Relaxed crystal structures

TaSbO4 (P-1), relaxed in r2SCAN:
{"group": "P-1", "cell": {"a": 5.718, "b": 7.693, "c": 7.808, "alpha": 103.25, "beta": 90.07, "gamma": 96.06}, "sites": [["Sb", "2i", 0.2051, 0.1465, 0.3766], ["Sb", "2i", 0.3122, 0.1126, 0.8719], ["Ta", "2i", 0.273, 0.6714, 0.3081], ["Ta", "2i", 0.2731, 0.659, 0.8018], ["O", "2i", 0.075, 0.8676, 0.8061], ["O", "2i", 0.1019, 0.8904, 0.3601], ["O", "2i", 0.0259, 0.4761, 0.783], ["O", "2i", 0.2647, 0.6443, 0.5397], ["O", "2i", 0.3216, 0.7247, 0.0556], ["O", "2i", 0.455, 0.4665, 0.228], ["O", "2i", 0.4297, 0.1607, 0.6426], ["O", "2i", 0.4723, 0.0955, 0.1827]]}

YSbO4 (P-1), relaxed in r2SCAN:
{"group": "P-1", "cell": {"a": 5.355, "b": 7.488, "c": 7.594, "alpha": 81.05, "beta": 88.21, "gamma": 89.71}, "sites": [["Y", "2i", 0.2148, 0.3925, 0.3433], ["Y", "2i", 0.265, 0.8883, 0.3654], ["Sb", "2i", 0.2381, 0.3048, 0.8364], ["Sb", "2i", 0.275, 0.8074, 0.8363], ["O", "2i", 0.0081, 0.8809, 0.6699], ["O", "2i", 0.0386, 0.3261, 0.615], ["O", "2i", 0.0877, 0.8085, 0.0644], ["O", "2i", 0.1302, 0.5606, 0.8316], ["O", "2i", 0.387, 0.0597, 0.8282], ["O", "2i", 0.4024, 0.3044, 0.0671], ["O", "2i", 0.4715, 0.6224, 0.3152], ["O", "2i", 0.4904, 0.8239, 0.6129]]}

BiSbO4 (P-1), relaxed in r2SCAN:
{"group": "P-1", "cell": {"a": 5.571, "b": 7.74, "c": 7.653, "alpha": 78.15, "beta": 87.03, "gamma": 89.9}, "sites": [["Bi", "2i", 0.2109, 0.392, 0.3291], ["Bi", "2i", 0.2674, 0.8812, 0.3677], ["Sb", "2i", 0.2472, 0.2963, 0.8318], ["Sb", "2i", 0.2739, 0.798, 0.8355], ["O", "2i", 0.0269, 0.8592, 0.66], ["O", "2i", 0.0554, 0.3263, 0.6117], ["O", "2i", 0.0715, 0.7919, 0.0547], ["O", "2i", 0.1723, 0.5483, 0.8325], ["O", "2i", 0.3566, 0.0507, 0.8204], ["O", "2i", 0.416, 0.2833, 0.0565], ["O", "2i", 0.4667, 0.6376, 0.3258], ["O", "2i", 0.4936, 0.8175, 0.6116]]}

LaSbO4 (P21/c), relaxed in r2SCAN:
{"group": "P2_1/c", "cell": {"a": 7.738, "b": 5.604, "c": 7.786, "beta": 101.66}, "sites": [["La", "4e", 0.1553, 0.2298, 0.4038], ["Sb", "4e", 0.3353, 0.7341, 0.2014], ["O", "4e", 0.1218, 0.5264, 0.1729], ["O", "4e", 0.1703, 0.5035, 0.636], ["O", "4e", 0.3319, 0.6554, 0.9486], ["O", "4e", 0.444, 0.0834, 0.7889]]}

YSbO4 (P21/c), relaxed in r2SCAN:
{"group": "P2_1/c", "cell": {"a": 7.591, "b": 5.349, "c": 7.488, "beta": 98.84}, "sites": [["Y", "4e", 0.1456, 0.2254, 0.3902], ["Sb", "4e", 0.3368, 0.7314, 0.1934], ["O", "4e", 0.1143, 0.5237, 0.1746], ["O", "4e", 0.1775, 0.4903, 0.6202], ["O", "4e", 0.3303, 0.6208, 0.9393], ["O", "4e", 0.4336, 0.0932, 0.8069]]}
